Relaxed surfaces of SnMgAu2Pb4Zr4Pt4 (I-4)

Miller indices refer to the conventional cell with roughly a = 10.4 Å, c = 6.6 Å. A slab's termination, or an adsorbate's site, needn't be the most stable one. Unless it was free, the lattice is the bulk crystal's, which may come from another functional.

A (210) slab (10 Au, 5 Mg, 20 Pb, 20 Pt, 5 Sn and 20 Zr atoms), relaxed in r2SCAN+rVV10:
80
Lattice="6.4676 0 0 0 23.1522 0 0 0 24.5307" pbc="T T F"
Au 4.366 2.288 6.742
Pb 0.029 18.55 6.961
Pb 6.258 9.034 7.312
Pb 6.34 4.658 7.424
Pb 6.362 23.092 7.363
Zr 3.279 18.523 7.646
Au 1.622 2.285 7.741
Pt 1.48 11.446 7.696
Zr 3.098 9.112 7.802
Sn 0.205 13.882 7.758
Pt 1.775 20.797 7.825
Zr 3.214 4.607 7.852
Pt 1.7 6.885 7.879
Pt 1.636 16.224 7.87
Zr 3.219 23.124 7.861
Mg 3.136 13.873 7.987
Au 1.334 18.544 9.637
Zr 0.028 11.408 9.783
Mg 6.396 6.875 9.873
Pt 4.754 9.171 9.881
Pb 3.243 11.559 9.869
Au 4.959 18.534 9.87
Zr 0.07 21.042 9.922
Pt 4.96 0.068 9.959
Zr 6.462 2.309 9.984
Pt 4.763 4.59 9.974
Sn 3.285 6.881 10.019
Pt 5.027 13.758 10.017
Zr 0.083 16.052 9.985
Pb 3.432 16.128 9.97
Pb 3.245 2.239 10.121
Pb 3.379 20.909 10.102
Pb 0.1 9.095 12.084
Pb 0.015 4.693 12.182
Zr 3.301 9.199 12.227
Pt 1.795 16.254 12.246
Pt 1.53 20.847 12.235
Sn 0.014 0 12.265
Mg 3.208 0 12.265
Pt 1.53 2.306 12.296
Zr 3.23 4.604 12.276
Pt 1.795 6.898 12.285
Au 1.64 11.576 12.265
Au 5.019 11.576 12.265
Zr 3.301 13.953 12.304
Pb 0.015 18.459 12.349
Zr 3.23 18.548 12.255
Pb 0.1 14.057 12.447
Pb 3.379 2.244 14.429
Pb 3.245 20.913 14.41
Zr 0.083 7.1 14.546
Pt 5.027 9.394 14.514
Sn 3.285 16.271 14.512
Zr 6.462 20.843 14.547
Zr 0.07 2.11 14.608
Pb 3.432 7.024 14.561
Pt 4.754 13.981 14.65
Pt 4.763 18.562 14.557
Pt 4.96 23.085 14.571
Au 4.959 4.618 14.661
Pb 3.243 11.593 14.661
Zr 0.028 11.745 14.748
Mg 6.396 16.278 14.658
Au 1.334 4.608 14.894
Mg 3.136 9.279 16.544
Zr 3.219 0.028 16.67
Pt 1.775 2.355 16.706
Pt 1.636 6.928 16.661
Zr 3.098 14.04 16.728
Pt 1.7 16.268 16.652
Zr 3.214 18.545 16.679
Sn 0.205 9.271 16.773
Pt 1.48 11.706 16.834
Au 1.622 20.867 16.79
Zr 3.279 4.629 16.884
Pb 6.34 18.494 17.107
Pb 6.362 0.06 17.168
Pb 6.258 14.118 17.219
Pb 0.029 4.602 17.57
Au 4.366 20.864 17.788

A (101) slab (4 Au, 2 Mg, 8 Pb, 8 Pt, 2 Sn and 8 Zr atoms), relaxed in r2SCAN+rVV10 with the first 12 atoms held:
32
Lattice="8.0037 0 0 1.3066 7.8964 0 0 0 25.6073" pbc="T T F"
Pb 6.783 4.415 11.005
Au 4.002 3.394 11.251
Zr 1.253 2.489 11.472
Pt 6.669 1.635 11.657
Pb 4.104 0.558 12.136
Mg 8.004 6.788 12.622
Pt 5.302 5.776 12.985
Pb 2.541 5.078 13.218
Zr 5.451 3.197 13.758
Au 2.695 2.286 13.993
Pb 7.97 1.309 14.129
Zr 4.037 7.384 14.795
Pt 6.635 0.015 7.716
Pb 5.236 7.178 7.702
Pb 2.503 3.527 8.424
Zr 7.985 5.412 8.426
Au 5.323 4.413 8.529
Zr 5.305 1.711 9.254
Pt 2.705 0.933 9.749
Sn 0.11 0.055 9.916
Zr 3.947 6.182 10.439
Pt 1.434 5.253 10.632
Pt 1.357 6.587 15.247
Sn 6.797 5.68 15.288
Zr 1.305 3.906 15.837
Pt 6.729 2.997 16.057
Zr 6.625 0.338 16.776
Pb 3.761 2.114 16.76
Pt 5.357 7.234 16.996
Mg 5.051 4.65 17.373
Au 0.715 1.951 17.794
Pb 2.646 7.002 17.803

A (101) slab (4 Au, 2 Mg, 8 Pb, 8 Pt, 2 Sn and 8 Zr atoms), relaxed in r2SCAN+rVV10 with the first 12 atoms held:
32
Lattice="8.0037 0 0 1.3066 7.8964 0 0 0 25.6073" pbc="T T F"
Pb 6.783 4.415 11.005
Au 4.002 3.394 11.251
Zr 1.253 2.489 11.472
Pt 6.669 1.635 11.657
Pb 4.104 0.558 12.136
Mg 8.004 6.788 12.622
Pt 5.302 5.776 12.985
Pb 2.541 5.078 13.218
Zr 5.451 3.197 13.758
Au 2.695 2.286 13.993
Pb 7.97 1.309 14.129
Zr 4.037 7.384 14.795
Pt 6.631 0.016 7.713
Pb 5.229 7.174 7.703
Pb 2.505 3.525 8.412
Zr 7.988 5.411 8.421
Au 5.318 4.412 8.534
Zr 5.307 1.707 9.258
Pt 2.706 0.933 9.742
Sn 0.11 0.056 9.913
Zr 3.943 6.184 10.439
Pt 1.433 5.249 10.62
Pt 1.304 6.594 15.148
Sn 6.791 5.63 15.29
Zr 1.373 3.949 15.942
Pt 6.775 2.979 16.07
Zr 6.63 0.297 16.734
Pb 3.815 2.056 16.719
Pt 5.337 7.181 16.973
Mg 4.941 4.609 17.314
Au 0.865 1.665 17.593
Pb 2.548 6.608 17.743

A (310) slab (16 Au, 8 Mg, 32 Pb, 32 Pt, 8 Sn and 32 Zr atoms), relaxed in r2SCAN+rVV10:
128
Lattice="6.4676 0 0 0 32.7422 0 0 0 28.0969" pbc="T T F"
Pb 2.914 11.356 7.859
Pb 6.185 27.856 7.885
Sn 0.571 0.052 8.049
Pt 4.537 13.646 7.961
Pt 1.304 30.181 7.985
Au 4.43 21.213 8.146
Mg 4.293 16.398 8.197
Au 1.25 4.835 8.279
Zr 6.313 11.661 8.445
Zr 3.072 28.038 8.425
Pb 6.344 23.628 8.492
Pb 3.152 7.198 8.588
Pt 4.923 9.446 8.772
Pt 1.671 25.845 8.758
Zr 3.231 23.62 8.949
Zr 6.466 7.221 9.032
Pb 0.01 18.866 9.096
Au 1.659 21.319 9.132
Pb 3.289 2.472 9.269
Au 4.936 4.889 9.258
Zr 0.151 2.607 9.629
Zr 3.331 19.075 9.604
Pb 0.157 14.597 9.7
Pt 2.044 16.719 9.783
Pb 3.339 30.984 9.752
Pt 5.15 0.36 10.013
Zr 3.298 14.189 10.107
Zr 0.065 30.562 10.133
Pt 1.52 12.046 10.459
Pt 4.729 28.421 10.452
Mg 6.382 26.16 10.737
Mg 3.177 9.78 10.763
Sn 0.054 9.751 10.888
Sn 3.265 26.138 10.876
Pt 4.79 23.865 11.039
Pt 1.568 7.48 11.102
Zr 0.052 21.611 11.362
Zr 3.3 5.233 11.477
Pb 3.304 21.539 11.532
Pb 0.082 5.149 11.642
Pt 5.084 19.37 11.665
Pt 1.843 3.004 11.783
Zr 0.184 17.181 11.929
Zr 3.359 0.803 12.125
Pb 3.478 17.115 12.145
Pb 0.204 0.796 12.303
Au 5.044 14.712 12.324
Au 1.592 14.762 12.394
Au 1.765 31.088 12.391
Au 4.833 31.123 12.395
Pb 3.378 12.284 12.648
Zr 0.096 12.345 12.734
Pb 0.117 28.646 12.659
Zr 3.303 28.724 12.738
Pt 5.053 10.089 13.157
Pb 0.017 24.246 13.213
Pt 1.797 26.449 13.151
Pb 3.275 7.879 13.256
Zr 3.291 24.173 13.33
Zr 0.089 7.818 13.388
Pt 1.577 21.915 13.66
Pt 4.838 5.571 13.807
Sn 0.085 19.624 13.988
Mg 3.284 19.624 13.968
Mg 0.051 3.295 14.129
Sn 3.319 3.296 14.108
Pt 1.604 17.348 14.29
Pt 4.81 1.005 14.437
Zr 3.323 15.101 14.709
Pb 0.041 15.041 14.841
Zr 0.058 31.489 14.767
Pt 1.819 12.831 14.94
Pt 5.031 29.213 14.946
Pb 3.251 31.416 14.884
Pb 0.144 10.635 15.449
Zr 3.329 10.575 15.363
Zr 0.069 26.937 15.359
Pb 3.351 27.016 15.437
Au 4.826 8.158 15.703
Au 1.599 24.539 15.702
Au 4.999 24.573 15.706
Au 1.81 8.207 15.772
Pb 3.438 22.123 15.794
Pb 0.244 5.804 15.952
Zr 0.125 22.117 15.972
Zr 3.418 5.738 16.168
Pt 5.077 19.915 16.313
Pt 1.851 3.55 16.432
Pb 3.315 17.771 16.455
Pb 0.071 1.38 16.565
Zr 0.066 17.687 16.62
Zr 3.286 1.308 16.735
Pt 4.802 15.439 16.995
Pt 1.556 31.796 17.058
Sn 3.287 13.168 17.209
Sn 0.031 29.524 17.221
Mg 6.411 13.139 17.334
Mg 3.148 29.502 17.36
Pt 4.753 10.874 17.638
Pt 1.495 27.24 17.645
Zr 0.064 8.73 17.99
Zr 3.299 25.1 17.964
Pt 1.916 22.56 18.083
Pt 5.277 6.201 18.314
Pb 0.106 24.677 18.344
Pb 3.391 8.323 18.397
Zr 0.097 3.844 18.493
Zr 3.385 20.313 18.468
Au 1.702 18.03 18.839
Pb 0.055 20.448 18.828
Au 4.893 1.601 18.965
Pb 3.244 4.053 19
Zr 3.232 15.698 19.065
Zr 6.465 32.041 19.148
Pt 1.689 13.473 19.325
Pt 4.905 29.817 19.339
Pb 6.386 15.722 19.509
Pb 3.11 32.034 19.604
Zr 3.079 11.258 19.652
Zr 6.306 27.624 19.671
Au 4.483 18.085 19.818
Mg 1.059 6.522 19.9
Au 1.196 1.707 19.951
Sn 3.805 22.868 20.048
Pt 1.303 9.274 20.136
Pt 4.538 25.481 20.112
Pb 6.148 11.564 20.238
Pb 2.951 27.806 20.212

A (132) slab (10 Au, 5 Mg, 20 Pb, 20 Pt, 5 Sn and 20 Zr atoms), relaxed in r2SCAN+rVV10 with the first 16 atoms held:
80
Lattice="8.0037 0 0 -2.7775 18.8259 0 0 0 24.4899" pbc="T T F"
Pt 3.903 8.479 12.102
Au 4.002 2.847 12.233
Pb 6.783 3.896 12.171
Zr 3.96 5.749 12.173
Sn 1.307 7.554 12.233
Au -1.389 12.26 12.233
Zr 1.367 13.2 12.193
Pb -1.544 15.157 12.162
Pt 1.218 15.893 12.181
Mg 3.92 16.967 12.233
Pb 1.327 18.702 12.212
Zr 1.253 1.917 12.285
Pt 1.44 4.798 12.294
Zr -1.354 9.349 12.281
Pt 6.669 1.046 12.357
Pb 3.886 11.287 12.388
Au -1.866 18.267 6.656
Pb 3.901 11.399 7.146
Pb 3.913 0.193 7.288
Pb -1.513 15.248 7.324
Pb 1.26 7.593 7.394
Sn 6.604 3.885 7.498
Pt 1.275 4.745 7.707
Au 4.069 8.455 7.698
Pt 6.747 1.044 7.835
Zr 1.214 2.022 7.759
Zr 3.95 5.646 7.772
Zr -1.252 9.424 7.801
Pt -1.385 12.301 7.843
Zr 3.853 17.148 7.846
Pt 1.251 16.156 7.875
Mg 1.08 13.455 8.031
Au 5.001 10.564 9.718
Zr 5.307 13.375 9.835
Pt 5.213 16.08 9.838
Au 2.7 0.948 9.915
Zr 5.404 1.908 9.868
Pb 2.539 3.846 9.911
Pt 5.247 4.653 9.885
Mg 0.006 5.719 9.9
Zr 2.516 9.357 9.946
Zr -0.08 16.922 9.896
Pb 5.423 7.431 9.957
Pt -0.023 8.507 10.012
Pb 0.103 11.332 9.96
Pt 2.726 12.344 9.968
Sn 2.65 15.101 9.986
Pb 0.008 0.016 10.122
Pb 5.259 7.561 14.398
Pb 0.109 11.142 14.426
Pb 2.712 15.127 14.393
Pt 2.593 0.935 14.512
Pt -0.053 8.372 14.478
Zr -0.122 17.05 14.493
Sn -2.761 18.77 14.465
Zr 5.329 1.829 14.617
Au 5.373 4.709 14.56
Zr 0.054 5.706 14.561
Mg 2.619 9.281 14.582
Pt 2.61 12.32 14.613
Zr 5.189 13.145 14.591
Pt 5.355 16.034 14.65
Pb 2.605 3.79 14.665
Au -0.239 14.255 14.763
Mg 0.876 2.183 16.373
Pt 6.593 0.783 16.6
Zr -1.369 9.429 16.641
Pt -1.337 12.148 16.57
Zr 3.785 5.793 16.653
Pt 4.106 8.446 16.713
Zr 3.886 16.876 16.673
Pt 0.981 5.019 16.826
Sn 4.003 11.205 16.835
Zr 1.327 13.004 16.786
Au 1.289 15.809 16.764
Pb 1.16 18.698 16.883
Pb 1.293 7.837 17.15
Pb 6.333 3.723 17.213
Pb -1.565 14.997 17.366
Au 6.351 6.695 17.462

A (211) slab (6 Au, 3 Mg, 12 Pb, 12 Pt, 3 Sn and 12 Zr atoms), relaxed in r2SCAN+rVV10 with the first 16 atoms held:
48
Lattice="8.0037 0 0 -3.9197 11.5046 0 0 0 25.5012" pbc="T T F"
Pb -0.02 9.184 11.265
Sn 0 0 11.412
Pb 4.118 7.058 11.382
Pb 4.157 2.229 11.484
Pb -0.086 4.538 11.519
Pt 1.395 2.24 12.22
Pt 1.487 11.363 12.336
Pt 5.258 4.652 12.422
Au 1.389 6.893 12.354
Pt -2.585 9.317 12.436
Zr 2.66 0.03 13.208
Mg 6.697 2.282 13.295
Zr -1.367 6.844 13.293
Zr 2.831 9.236 13.307
Zr 2.737 4.522 13.372
Au 0.082 9.175 14.236
Pb 2.671 4.671 7.453
Pb 2.842 9.209 7.734
Pb 6.704 2.358 7.797
Pb -1.313 11.415 7.82
Sn -1.27 6.99 7.952
Pt 0.149 9.193 8.536
Au 4.003 2.309 8.595
Pt 4.146 6.915 8.598
Pt 7.944 0.026 8.698
Pt 0.02 4.674 8.723
Zr 1.422 6.963 9.406
Zr 1.285 2.245 9.475
Zr 5.415 4.671 9.492
Mg -2.618 9.267 9.545
Zr 1.44 11.456 9.497
Au 2.678 4.55 10.377
Pb 1.281 2.193 14.996
Pb 5.391 0.107 15.151
Sn 5.422 4.551 15.18
Pb 1.552 6.807 15.298
Pb -2.682 9.086 15.318
Pt 2.773 4.391 16.073
Pt -1.183 6.759 16.116
Pt 2.675 9.272 16.248
Pt 6.722 2.328 16.261
Au -1.236 11.454 16.313
Zr 7.98 0.015 16.937
Zr 4.103 2.285 16.908
Zr 0.076 4.498 16.862
Mg 4.152 6.765 16.904
Zr 0.123 9.058 16.973
Au 1.493 2.308 18.065

A (100) slab (4 Au, 2 Mg, 8 Pb, 8 Pt, 2 Sn and 8 Zr atoms), relaxed in r2SCAN+rVV10 with the first 9 atoms held:
32
Lattice="6.4676 0 0 0 10.354 0 0 0 25.3069" pbc="T T F"
Pt 4.721 3.067 11.495
Pb 0.065 8.125 11.54
Zr 3.242 8.197 11.608
Pt 1.747 6.152 12.63
Pb 3.169 1.02 12.749
Zr 6.459 1.088 12.677
Zr 3.225 4.089 13.54
Pb 6.403 4.157 13.468
Pt 4.98 9.379 13.587
Pb 6.23 6.225 7.267
Zr 3.105 6.293 7.825
Pb 5.613 3.177 8.125
Pb 3.382 9.471 8.357
Zr 0.205 8.899 8.649
Pt 1.597 4.259 8.678
Zr 3.01 2.18 9.594
Pt 4.741 7.23 9.6
Au 5.579 0.867 9.814
Sn 3.251 5.165 10.617
Mg 6.423 5.187 10.58
Au 1.634 10.329 10.585
Zr 0.058 7.272 14.566
Pt 1.493 2.126 14.68
Pb 3.344 7.31 14.714
Mg 3.177 0.118 15.553
Au 4.833 5.127 15.604
Sn 6.409 0.01 15.707
Pt 1.49 8.374 16.395
Zr 6.371 3.04 16.555
Au 0.889 5.667 16.829
Pb 2.987 3.326 16.918
Pt 4.801 1.251 17.406

A (001) slab (8 Au, 4 Mg, 16 Pb, 16 Pt, 4 Sn and 16 Zr atoms), relaxed in r2SCAN+rVV10 with the first 26 atoms held:
64
Lattice="10.354 0 0 0 10.354 0 0 0 27.9352" pbc="T T F"
Pb 2.948 1.02 12.286
Zr 2.157 4.089 12.342
Zr 8.197 6.265 12.342
Pb 7.406 9.334 12.286
Mg 0 0 12.351
Zr 6.265 2.157 12.359
Pb 9.334 2.948 12.416
Sn 5.177 5.177 12.351
Pb 1.02 7.406 12.416
Zr 4.089 8.197 12.359
Pt 4.202 3.067 13.838
Pt 6.152 7.287 13.838
Au 5.177 0 13.968
Au 0 5.177 13.968
Pt 8.244 0.975 14.097
Pt 2.11 9.379 14.097
Pb 2.229 4.157 15.52
Pb 8.125 6.197 15.52
Sn 0 0 15.584
Zr 3.02 1.088 15.576
Pb 6.197 2.229 15.649
Zr 9.266 3.02 15.593
Mg 5.177 5.177 15.584
Zr 1.088 7.334 15.593
Pb 4.157 8.125 15.649
Zr 7.334 9.266 15.576
Au 0 5.177 7.757
Pt 8.137 0.988 7.886
Pt 2.217 9.366 7.886
Pb 2.339 4.048 8.812
Pb 8.015 6.306 8.812
Pb 5.877 2.22 8.924
Pb 4.477 8.134 8.924
Sn 0 0 9.028
Zr 3.046 1.042 9.226
Zr 9.134 2.994 9.226
Zr 1.22 7.36 9.226
Zr 7.308 9.312 9.226
Mg 5.177 5.177 9.472
Pt 0.961 2.109 10.623
Pt 9.393 8.245 10.623
Au 0 5.177 10.679
Au 5.177 0 10.762
Pt 7.255 4.181 10.815
Pt 3.099 6.173 10.815
Au 5.177 0 17.15
Pt 0.974 2.106 17.082
Pt 9.38 8.248 17.082
Pt 7.294 4.228 17.345
Pt 3.06 6.126 17.345
Au 0 5.177 17.775
Mg 0 0 18.446
Zr 2.317 3.887 18.64
Zr 8.037 6.467 18.64
Zr 6.281 2.103 18.725
Zr 4.073 8.251 18.725
Pb 2.83 0.692 18.929
Pb 7.524 9.662 18.929
Sn 5.177 5.177 19.034
Pb 9.312 2.939 19.127
Pb 1.042 7.415 19.127
Pt 4.261 2.805 20.071
Pt 6.093 7.549 20.071
Au 5.177 0 20.576

A (110) slab (8 Au, 4 Mg, 16 Pb, 16 Pt, 4 Sn and 16 Zr atoms), relaxed in r2SCAN+rVV10:
64
Lattice="6.4676 0 0 0 14.6428 0 0 0 29.6428" pbc="T T F"
Sn 0.41 14.368 7.857
Mg 4.011 7.067 7.958
Pt 4.614 9.572 8.447
Pt 1.415 2.084 8.491
Pb 6.443 4.537 8.522
Pb 3.141 11.982 8.567
Zr 0.072 11.625 8.84
Zr 3.287 4.172 8.975
Pt 1.98 6.352 9.706
Pt 5.118 13.608 9.899
Pb 0.144 8.5 10.036
Pb 3.374 1.157 10.185
Zr 0.037 1.279 10.506
Zr 3.271 8.691 10.468
Au 1.584 3.63 11.106
Au 4.965 3.581 11.126
Au 1.661 10.925 11.111
Au 4.918 10.984 11.066
Zr 0.122 5.936 11.87
Pb 3.455 5.875 12.033
Zr 3.303 13.19 11.985
Pb 0.203 13.204 12.179
Pt 5.081 8.139 12.537
Pt 1.862 0.77 12.663
Zr 3.31 2.876 13.417
Pb 3.25 10.132 13.43
Zr 0.046 10.232 13.401
Pb 0.037 2.796 13.49
Pt 1.572 5.146 14.018
Pt 4.78 12.443 14.108
Sn 0.08 7.326 14.763
Mg 3.289 7.32 14.759
Mg 0.055 0.001 14.884
Sn 3.313 14.638 14.88
Pt 1.546 9.521 15.534
Pt 4.805 2.175 15.625
Zr 0.076 4.445 16.226
Pb 3.271 4.526 16.153
Zr 3.28 11.732 16.242
Pb 0.016 11.832 16.213
Pt 5.096 6.551 16.98
Pt 1.848 13.826 17.106
Pb 3.437 8.76 17.464
Pb 0.221 1.447 17.61
Zr 0.07 8.774 17.658
Zr 3.356 1.385 17.773
Au 1.731 3.741 18.517
Au 4.818 3.691 18.537
Au 4.894 11.039 18.532
Au 1.685 10.981 18.577
Zr 3.271 6.042 19.137
Zr 0.037 13.273 19.175
Pb 0.141 6.164 19.458
Pb 3.377 13.464 19.607
Pt 1.885 8.356 19.743
Pt 5.214 0.969 19.937
Zr 0.053 3.15 20.668
Zr 3.306 10.34 20.802
Pb 3.209 2.784 21.121
Pb 6.375 9.982 21.076
Pt 4.649 5.237 21.152
Pt 1.38 12.392 21.196
Mg 0.777 0.255 21.684
Sn 3.643 7.596 21.786

A (301) slab (8 Au, 4 Mg, 16 Pb, 16 Pt, 4 Sn and 16 Zr atoms), relaxed in r2SCAN+rVV10 with the first 25 atoms held:
64
Lattice="10.354 0 0 5.177 10.9963 0 0 0 27.7509" pbc="T T F"
Zr 9.266 1.414 11.877
Pt 6.152 10.678 11.984
Pb 8.125 8.681 12.154
Au 10.354 6.717 12.262
Pb 6.197 0.992 12.548
Zr 12.511 4.786 12.464
Pt 4.202 2.985 12.662
Mg 5.177 8.143 13.023
Pt 7.287 6.143 13.061
Pb 9.334 4.184 13.437
Zr 3.02 0.52 13.59
Au 10.354 9.57 13.784
Pb 12.583 7.72 13.954
Zr 6.265 3.861 14.161
Pt 8.244 1.771 14.385
Sn 0 0 14.546
Zr 9.266 7.12 14.922
Pt 11.329 5.387 15.029
Pb 2.948 3.391 15.198
Au 5.177 1.426 15.307
Zr 12.511 10.491 15.509
Pb 6.197 6.698 15.593
Pt 4.202 8.691 15.707
Pt 2.11 0.853 16.106
Mg 10.354 2.853 16.068
Zr 8.164 0.155 7.78
Au 5.001 9.254 7.905
Pb 7.145 7.377 7.976
Au 10.746 1.087 8.258
Sn 10.414 10.487 8.413
Pt 3.256 1.248 8.55
Pb 8.279 2.972 8.835
Zr 4.128 6.813 8.935
Pt 6.131 4.969 9.118
Pb 11.424 6.239 9.298
Zr 7.307 10.137 9.456
Pt 9.315 8.266 9.636
Mg 5.281 2.452 10.001
Pt 7.299 0.451 10.12
Zr 8.224 5.796 10.447
Pb 14.481 9.543 10.536
Au 10.297 3.91 10.729
Pb 2.099 2.076 10.882
Zr 11.401 9.125 11.134
Pt 13.421 7.081 11.342
Sn 5.152 5.292 11.565
Pb 9.221 9.871 16.461
Zr 3.212 6.304 16.581
Au 5.219 4.188 16.811
Pb 7.519 2.203 17.225
Zr 6.215 9.519 17.234
Pt 8.17 7.446 17.446
Sn 10.322 5.824 17.6
Pt 11.375 10.855 17.895
Zr 4.154 1.758 17.953
Zr 2.018 3.775 18.216
Zr 7.363 5.079 18.367
Pb 13.67 9.259 18.445
Pt 9.695 3.411 18.464
Mg 10.677 8.43 18.678
Pb 0.958 1.078 18.872
Pt 12.699 6.51 18.91
Au 5.637 7.271 18.884
Pb 4.546 4.623 19.661

A (212) slab (16 Au, 8 Mg, 32 Pb, 32 Pt, 8 Sn and 32 Zr atoms), relaxed in r2SCAN+rVV10 with the first 48 atoms held:
128
Lattice="12.208 0 0 -3.4264 21.4222 0 0 0 28.2513" pbc="T T F"
Pb 10.352 5.674 12.667
Pt 4.489 13.164 12.732
Zr 8.67 16.473 12.733
Pt 6.143 17.508 12.65
Pb 8.648 1.605 12.802
Zr 3.547 3.541 12.848
Au 0.857 4.653 12.798
Zr 5.177 7.778 12.8
Sn 0 10.009 12.798
Zr 7.022 12.243 12.809
Pb 1.925 14.315 12.822
Au -0.857 15.364 12.798
Mg -1.713 20.72 12.798
Pt 11.206 0.334 12.899
Pt 2.578 9.029 12.908
Pb 3.491 18.441 12.899
Pb 4.248 0.67 13.993
Pt 0.039 12.504 13.976
Zr 11.281 2.773 14.125
Sn 6.104 5.004 14.123
Zr 0.918 7.239 14.135
Pt 10.593 8.16 14.058
Pb 8.029 9.311 14.147
Au 5.247 10.36 14.123
Zr 2.566 11.468 14.059
Mg 4.391 15.715 14.123
Pb -0.882 18.023 14.128
Au 3.534 21.071 14.123
Pt 8.681 4.025 14.234
Pb 9.595 13.436 14.225
Pt 1.676 16.751 14.225
Zr 6.225 19.959 14.174
Pt 6.143 7.499 15.302
Pb 6.925 17.088 15.318
Sn 0 0 15.449
Pt 4.489 3.155 15.383
Au -0.857 5.356 15.449
Zr 8.67 6.464 15.384
Mg -1.713 10.711 15.449
Au -2.57 16.067 15.449
Zr 7.022 2.235 15.46
Pb 1.925 4.306 15.473
Pb 5.222 13.018 15.454
Zr 0.121 14.955 15.5
Zr 1.751 19.191 15.451
Pb 3.491 8.432 15.55
Pt 7.78 11.747 15.55
Pt -0.849 20.443 15.56
Pb 12.076 0.131 7.615
Pt -1.034 20.405 7.919
Pb 4.232 20.816 8.539
Pb 2.554 16.487 8.832
Zr 2.457 1.415 9.026
Sn 9.628 3.644 9.037
Au 6.939 19.645 8.961
Au 2.367 4.211 9.136
Zr -2.606 18.67 9.052
Pt -0.056 2.57 9.155
Pt 5.088 15.301 9.155
Pb -1.919 15.673 9.771
Pb 5.077 3.011 9.863
Pt 7.834 1.921 10.135
Pb 8.617 11.521 10.061
Zr 5.175 17.771 10.116
Zr 10.417 0.873 10.168
Zr -0.091 5.03 10.203
Pt 9.479 6.055 10.157
Au 0.818 14.606 10.178
Pb 6.946 7.086 10.266
Zr 3.504 13.625 10.337
Pt 2.676 18.978 10.297
Sn 0.152 19.994 10.255
Pt -1.067 10.344 10.387
Pb 4.176 10.685 11.129
Pb 2.562 6.544 11.191
Au 5.155 20.372 11.301
Zr 5.992 0.167 11.392
Pt 3.476 1.104 11.408
Zr -0.947 12.791 11.397
Pt -1.628 18.158 11.418
Mg 7.686 4.269 11.511
Zr 9.544 8.563 11.465
Au 6.937 9.683 11.523
Sn 6.233 14.978 11.529
Zr 0.913 17.234 11.46
Pt 5.184 5.306 11.612
Pt 8.787 13.967 11.599
Pb 8.01 19.317 11.595
Pb 0.873 2.049 11.698
Zr 2.58 1.431 16.589
Pb 0.854 12.071 16.618
Pt 0.056 2.514 16.686
Mg 4.405 5.719 16.72
Pb -0.788 8.054 16.734
Zr 7.832 14.283 16.735
Sn 2.717 16.334 16.712
Zr -2.543 18.643 16.731
Pt 7.1 19.589 16.687
Zr 6.185 9.945 16.8
Au 3.539 11.099 16.785
Pt 5.248 15.434 16.792
Pt 1.719 6.783 16.954
Pb 4.334 20.972 17.005
Pb 9.413 3.462 17.072
Au 5.234 1.383 17.497
Mg 10.578 0.669 17.666
Zr 5.24 17.884 17.806
Pt 2.642 18.829 17.81
Zr 0.104 4.973 17.998
Sn 8.813 11.457 18.049
Pt 0.986 14.57 17.991
Au 9.755 6.123 18.084
Zr 1.75 9.32 18.076
Zr 3.602 13.675 18.089
Pb 6.94 7.011 18.179
Pt -0.814 10.433 18.223
Pb 0.275 20.398 18.224
Pb -1.866 15.974 18.328
Mg 0.705 17.223 18.61
Au 7.85 17.717 18.741
Zr 9.53 8.671 19.047
Zr -0.886 12.923 19.064
Pt 8.64 13.904 19.113
Pt 7.029 9.758 19.189
Pb 6.129 15.379 19.531
Pb 4.181 10.396 19.58
Mg 6.412 12.417 19.625
Au 1.793 12.236 19.672

A (112) slab (8 Au, 4 Mg, 16 Pb, 16 Pt, 4 Sn and 16 Zr atoms), relaxed in r2SCAN+rVV10 with the first 27 atoms held:
64
Lattice="8.0037 0 0 0 14.6428 0 0 0 28" pbc="T T F"
Pb 4.104 1.363 11.626
Zr 5.451 4.417 12.14
Pb 5.477 11.837 12.09
Pt 1.29 8.124 12.221
Mg 6.697 0 12.7
Au 2.695 3.661 12.7
Sn 6.697 7.321 12.7
Au 2.695 10.982 12.7
Pb 7.97 2.806 13.191
Zr 7.95 10.226 13.244
Pt 3.996 13.84 13.416
Pt 5.362 9.503 13.736
Zr 1.347 5.955 13.881
Pb 1.234 13.28 13.893
Pt 6.83 5.14 14.385
Zr 2.73 1.366 14.492
Pb 2.798 8.684 14.584
Pb 4.17 4.515 15.048
Zr 4.144 11.738 15.099
Pt 7.987 0.802 15.179
Sn 5.391 0 15.658
Au 1.389 3.661 15.658
Mg 5.391 7.321 15.658
Au 1.389 10.982 15.658
Pb 6.664 10.127 16.149
Zr 6.644 2.905 16.202
Pt 2.689 6.519 16.374
Pt 6.623 13.886 7.774
Pb 3.922 13.208 8.01
Zr 5.356 1.373 8.773
Au 3.694 3.564 8.879
Pb 6.573 4.303 8.889
Zr 6.653 11.809 9.32
Pt 2.71 0.835 9.353
Sn 0.153 0.077 9.778
Au 4.022 10.874 9.807
Pb 1.212 10.089 9.974
Mg 7.997 6.832 10.151
Zr 1.259 2.981 10.303
Pt 5.396 6.417 10.53
Pb 2.657 5.785 10.67
Pt 6.701 2.168 10.86
Zr 2.658 13.262 10.891
Pt 0.136 12.448 11.42
Zr 3.99 8.622 11.51
Pt 4.089 2.179 16.748
Pb 7.965 5.997 16.781
Zr 0.068 13.239 16.847
Zr 1.289 8.763 17.401
Pt 5.554 12.434 17.387
Pb 1.476 1.263 17.735
Zr 2.908 4.364 18.033
Pt 6.533 8.072 18.011
Pb 2.696 12.085 18.157
Mg 4.715 0.11 18.458
Au 0.189 3.748 18.538
Sn 3.878 7.39 18.691
Zr 5.305 10.201 18.944
Au 7.831 11.412 19.109
Pb 5.602 2.748 19.405
Pt 2.54 9.619 19.429
Zr 6.638 5.915 19.517
Pt 4.268 5.144 20.108
Pb 0 8.713 20.402
